Relaxed structures: I4/mmm BaO2(001) on P63mc PbI2(0001)

6 cells of BaO2(001) on 5 of PbI2(0001), with [010] along [1-100]; the film is strained by +4.4% and +0.5% in the plane and −0.8% along its normal. The learned potential PET-MAD placed the film on the substrate, for up to three pairs of terminations. DFT then relaxed up to 6 Å on each side of the interface, with the rest of the substrate held and the rest of the film rigid, and the same atoms of each slab alone.

The interface (36 Ba, 40 I, 72 O and 20 Pb atoms), relaxed in r2SCAN+rVV10:
168
Lattice="0 7.915 0 -11.4243 -3.9575 0 0 0 60.48" pbc="T T F"
I -6.857 -1.323 7.137
I -9.142 2.634 7.137
I -4.572 2.634 7.137
I -0.002 2.634 7.137
I -2.287 6.591 7.137
Pb -9.14 -2.643 9.022
Pb -6.855 1.314 9.022
Pb -2.286 1.314 9.022
Pb -4.57 5.272 9.022
Pb -0.001 5.272 9.022
I -9.143 -0.005 10.899
I -4.574 -0.005 10.899
I -6.858 3.953 10.899
I -2.289 3.953 10.899
I -0.004 7.91 10.899
I -9.139 -2.638 14.228
I -6.855 1.319 14.228
I -2.285 1.319 14.228
I -4.57 5.277 14.228
I 0 5.277 14.228
Pb -6.855 -1.319 16.11
Pb -9.139 2.638 16.11
Pb -4.57 2.638 16.11
Pb 0 2.638 16.11
Pb -2.285 6.596 16.11
I -9.139 0 17.991
I -4.57 0 17.991
I 0 0 17.991
I -6.855 3.957 17.991
I -2.285 3.958 17.991
I -6.855 -1.319 21.288
I -9.139 2.638 21.288
I -4.57 2.638 21.288
I 0 2.638 21.288
I -2.285 6.596 21.288
Pb -9.139 -2.638 23.171
Pb -6.855 1.319 23.171
Pb -2.285 1.319 23.171
Pb -4.57 5.277 23.171
Pb 0 5.277 23.171
I -9.139 0 25.051
I -4.57 0 25.051
I 0 0 25.051
I -6.855 3.957 25.051
I -2.285 3.958 25.051
I -9.129 -2.65 28.384
I -6.84 1.312 28.39
I -2.267 1.306 28.386
I -4.573 5.264 28.385
I 0.001 5.269 28.39
Pb -11.398 -1.337 30.256
Pb -6.859 -1.334 30.255
Pb -9.135 2.604 30.286
Pb -4.534 2.61 30.276
Pb -2.305 6.568 30.271
I -6.837 3.944 32.116
I -2.26 3.945 32.145
I -0.006 7.902 32.121
I -9.131 -0.013 32.168
I -4.574 -0.012 32.152
O -9.046 -1.957 34.985
O -9.046 1.978 34.983
O -5.237 1.984 34.982
O -1.429 1.996 34.982
O -1.431 5.944 34.981
O -5.239 5.955 34.983
Ba -10.955 0.011 35.747
Ba -7.14 0.011 35.746
Ba -3.327 0.012 35.758
Ba -10.946 3.969 35.775
Ba -7.146 3.969 35.777
Ba -3.342 3.969 35.761
O -9.046 -1.973 36.472
O -9.046 1.999 36.471
O -5.238 1.995 36.47
O -1.429 1.988 36.47
O -5.24 5.944 36.471
O -1.43 5.952 36.468
O -10.95 0.012 38.358
O -7.142 0.012 38.358
O -3.334 0.011 38.359
O -10.951 3.968 38.361
O -7.142 3.968 38.361
O -3.333 3.969 38.36
Ba -9.046 -1.966 39.097
Ba -9.046 1.987 39.097
Ba -5.238 1.988 39.097
Ba -1.43 1.99 39.097
Ba -5.238 5.948 39.097
Ba -1.43 5.946 39.097
O -10.95 0.011 39.836
O -7.142 0.011 39.836
O -3.334 0.011 39.836
O -10.95 3.968 39.836
O -7.142 3.968 39.836
O -3.334 3.968 39.836
O -9.046 -1.968 41.723
O -9.046 1.99 41.723
O -5.238 1.99 41.723
O -1.43 1.99 41.723
O -5.238 5.947 41.723
O -1.43 5.947 41.723
Ba -10.95 0.011 42.468
Ba -7.141 0.011 42.468
Ba -3.333 0.011 42.468
Ba -10.95 3.968 42.468
Ba -7.141 3.968 42.468
Ba -3.333 3.968 42.468
O -9.046 -1.968 43.214
O -9.046 1.989 43.214
O -5.238 1.99 43.214
O -1.43 1.99 43.214
O -5.238 5.947 43.214
O -1.43 5.947 43.214
O -10.95 0.011 45.1
O -7.142 0.011 45.1
O -3.334 0.011 45.1
O -10.95 3.968 45.1
O -7.142 3.968 45.1
O -3.334 3.968 45.1
Ba -9.046 -1.968 45.846
Ba -9.046 1.989 45.846
Ba -5.237 1.989 45.846
Ba -1.429 1.989 45.846
Ba -5.237 5.947 45.846
Ba -1.429 5.947 45.846
O -10.95 0.011 46.591
O -7.142 0.011 46.591
O -3.334 0.011 46.591
O -10.95 3.968 46.591
O -7.142 3.968 46.591
O -3.334 3.968 46.591
O -9.046 -1.968 48.478
O -9.046 1.99 48.478
O -5.238 1.99 48.478
O -1.43 1.99 48.478
O -5.238 5.947 48.478
O -1.43 5.947 48.478
Ba -10.959 0.003 49.214
Ba -7.151 0.003 49.214
Ba -3.343 0.003 49.214
Ba -10.959 3.96 49.214
Ba -7.151 3.96 49.214
Ba -3.343 3.96 49.214
O -9.054 -1.968 49.956
O -9.054 1.99 49.956
O -5.246 1.99 49.956
O -1.438 1.99 49.956
O -5.246 5.947 49.956
O -1.438 5.947 49.956
O -10.957 0.007 51.82
O -7.149 0.007 51.82
O -3.341 0.007 51.82
O -10.957 3.965 51.82
O -7.149 3.965 51.82
O -3.341 3.964 51.82
Ba -9.055 -1.984 52.556
Ba -9.055 1.973 52.556
Ba -5.247 1.974 52.556
Ba -1.438 1.974 52.556
Ba -5.247 5.931 52.556
Ba -1.438 5.931 52.556
O -10.957 0.001 53.315
O -7.149 0.001 53.315
O -3.341 0.001 53.315
O -10.957 3.959 53.315
O -7.149 3.959 53.315
O -3.341 3.959 53.315

The strained slab of I4/mmm BaO2(001) alone (36 Ba and 72 O atoms), relaxed in r2SCAN+rVV10:
108
Lattice="0 7.915 0 -11.4243 -3.9575 0 0 0 32" pbc="T T F"
O -9.044 -1.97 6.832
O -9.043 1.988 6.832
O -5.235 1.987 6.832
O -1.427 1.988 6.832
O -5.235 5.945 6.832
O -1.427 5.945 6.832
Ba -10.947 0.007 7.604
Ba -7.139 0.006 7.604
Ba -3.332 0.006 7.604
Ba -10.948 3.964 7.604
Ba -7.139 3.963 7.604
Ba -3.331 3.964 7.604
O -9.045 -1.968 8.321
O -9.044 1.989 8.321
O -5.237 1.99 8.321
O -1.428 1.99 8.321
O -5.236 5.948 8.321
O -1.429 5.947 8.321
O -10.949 0.013 10.202
O -7.14 0.013 10.202
O -3.332 0.014 10.203
O -10.948 3.97 10.203
O -7.14 3.971 10.202
O -3.332 3.971 10.202
Ba -9.042 -1.969 10.938
Ba -9.042 1.988 10.938
Ba -5.234 1.988 10.938
Ba -1.426 1.989 10.938
Ba -5.234 5.946 10.938
Ba -1.426 5.946 10.938
O -10.944 0.014 11.679
O -7.136 0.014 11.679
O -3.328 0.014 11.679
O -10.944 3.971 11.679
O -7.136 3.971 11.679
O -3.328 3.971 11.679
O -9.04 -1.965 13.566
O -9.04 1.992 13.566
O -5.232 1.992 13.566
O -1.424 1.992 13.566
O -5.232 5.95 13.566
O -1.424 5.95 13.566
Ba -10.944 0.013 14.311
Ba -7.136 0.013 14.311
Ba -3.327 0.013 14.311
Ba -10.944 3.971 14.311
Ba -7.136 3.971 14.311
Ba -3.327 3.971 14.311
O -9.04 -1.965 15.056
O -9.04 1.992 15.056
O -5.232 1.992 15.056
O -1.424 1.992 15.056
O -5.232 5.95 15.056
O -1.424 5.95 15.056
O -10.944 0.014 16.943
O -7.136 0.014 16.943
O -3.328 0.014 16.943
O -10.944 3.971 16.943
O -7.136 3.971 16.943
O -3.328 3.971 16.943
Ba -9.04 -1.965 17.689
Ba -9.04 1.992 17.689
Ba -5.231 1.992 17.689
Ba -1.423 1.992 17.689
Ba -5.231 5.95 17.689
Ba -1.423 5.95 17.689
O -10.944 0.014 18.434
O -7.136 0.014 18.434
O -3.328 0.014 18.434
O -10.944 3.971 18.434
O -7.136 3.971 18.434
O -3.328 3.971 18.434
O -9.04 -1.965 20.321
O -9.04 1.992 20.321
O -5.232 1.992 20.321
O -1.424 1.992 20.321
O -5.232 5.95 20.321
O -1.424 5.95 20.321
Ba -10.953 0.006 21.057
Ba -7.145 0.006 21.057
Ba -3.337 0.006 21.057
Ba -10.953 3.963 21.057
Ba -7.145 3.963 21.057
Ba -3.337 3.963 21.057
O -9.048 -1.965 21.799
O -9.048 1.993 21.799
O -5.24 1.993 21.799
O -1.432 1.993 21.799
O -5.24 5.95 21.799
O -1.432 5.95 21.799
O -10.951 0.01 23.663
O -7.143 0.01 23.663
O -3.335 0.01 23.663
O -10.951 3.967 23.663
O -7.143 3.967 23.663
O -3.335 3.967 23.663
Ba -9.049 -1.981 24.399
Ba -9.049 1.976 24.399
Ba -5.241 1.976 24.399
Ba -1.433 1.976 24.399
Ba -5.241 5.934 24.399
Ba -1.433 5.934 24.399
O -10.951 0.004 25.158
O -7.143 0.004 25.158
O -3.335 0.004 25.158
O -10.951 3.962 25.158
O -7.143 3.962 25.158
O -3.335 3.962 25.158
